Relaxed structures: P-62m CaAgP(10-10) on P4/nmm BaZrN2(001)

3 cells of CaAgP(10-10) on 5 of BaZrN2(001), with [0001] along [100]; the film is strained by −0.2% and −0.9% in the plane and +0.4% along its normal. The learned potential PET-MAD placed the film on the substrate, for up to three pairs of terminations. DFT then relaxed up to 6 Å on each side of the interface, with the rest of the substrate held and the rest of the film rigid, and the same atoms of each slab alone.

The strained slab of P-62m CaAgP(10-10) alone (36 Ag, 36 Ca and 36 P atoms), relaxed in r2SCAN+rVV10:
108
Lattice="4.1627 0 0 0 20.8133 0 0 0 35.84" pbc="T T F"
Ca 4.149 0.672 6.666
P 4.151 3.465 6.675
Ca 4.149 7.61 6.666
P 4.151 10.403 6.675
Ca 4.149 14.548 6.666
P 4.151 17.341 6.675
Ag 2.069 5.009 6.842
Ag 2.069 11.946 6.842
Ag 2.069 18.884 6.842
Ag 2.069 2.586 8.16
Ag 2.069 9.523 8.16
Ag 2.069 16.461 8.16
P 2.068 0.044 8.568
P 2.068 6.982 8.568
P 2.068 13.92 8.568
Ca 4.15 4.902 9.149
Ca 4.15 11.84 9.149
Ca 4.15 18.778 9.149
Ca 4.15 1.478 10.188
Ca 4.15 8.416 10.188
Ca 4.15 15.354 10.188
P 2.069 3.495 10.719
P 2.069 10.433 10.719
P 2.069 17.371 10.719
Ag 2.069 6.087 11.201
Ag 2.069 13.024 11.201
Ag 2.069 19.962 11.201
P 4.151 0.036 12.713
Ag 2.068 1.765 12.712
Ca 4.151 4.084 12.714
P 4.151 6.974 12.713
Ag 2.068 8.703 12.712
Ca 4.151 11.022 12.714
P 4.151 13.912 12.713
Ag 2.068 15.64 12.712
Ca 4.151 17.959 12.714
Ag 2.07 6.102 14.244
Ag 2.07 13.04 14.244
Ag 2.07 19.978 14.244
P 2.07 3.506 14.742
P 2.07 10.444 14.742
P 2.07 17.382 14.742
Ca 4.151 1.473 15.229
Ca 4.151 8.411 15.229
Ca 4.151 15.349 15.229
Ca 4.151 4.943 16.29
Ca 4.151 11.881 16.29
Ca 4.151 18.819 16.29
P 2.07 0.035 16.779
P 2.07 6.973 16.779
P 2.07 13.911 16.779
Ag 2.069 2.631 17.275
Ag 2.069 9.569 17.275
Ag 2.069 16.507 17.275
Ca 4.151 0.615 18.807
P 4.151 3.505 18.805
Ag 2.068 5.234 18.805
Ca 4.151 7.553 18.807
P 4.151 10.443 18.805
Ag 2.068 12.171 18.805
Ca 4.151 14.491 18.807
P 4.151 17.381 18.805
Ag 2.068 19.109 18.805
Ag 2.07 2.633 20.337
Ag 2.07 9.571 20.337
Ag 2.07 16.509 20.337
P 2.07 0.037 20.835
P 2.07 6.975 20.835
P 2.07 13.913 20.835
Ca 4.151 4.942 21.322
Ca 4.151 11.88 21.322
Ca 4.151 18.818 21.322
Ca 4.151 1.474 22.382
Ca 4.151 8.412 22.382
Ca 4.151 15.35 22.382
P 2.07 3.504 22.872
P 2.07 10.442 22.872
P 2.07 17.38 22.872
Ag 2.069 6.1 23.368
Ag 2.069 13.038 23.368
Ag 2.069 19.976 23.368
P 4.152 0.017 24.819
P 4.152 6.955 24.819
P 4.152 13.893 24.819
Ag 2.068 1.763 24.88
Ca 4.15 4.091 24.915
Ag 2.068 8.7 24.88
Ca 4.15 11.029 24.915
Ag 2.068 15.638 24.88
Ca 4.15 17.967 24.915
Ag 2.066 6.068 26.394
Ag 2.066 13.005 26.394
Ag 2.066 19.943 26.394
P 2.069 3.524 26.933
P 2.069 10.462 26.933
P 2.069 17.4 26.933
Ca 4.149 1.319 27.342
Ca 4.149 8.257 27.342
Ca 4.149 15.195 27.342
Ca 4.149 4.992 28.633
Ca 4.149 11.93 28.633
Ca 4.149 18.868 28.633
P 2.065 6.833 28.891
P 2.065 13.771 28.891
P 2.065 20.708 28.891
Ag 2.067 2.326 29.165
Ag 2.067 9.264 29.165
Ag 2.067 16.201 29.165
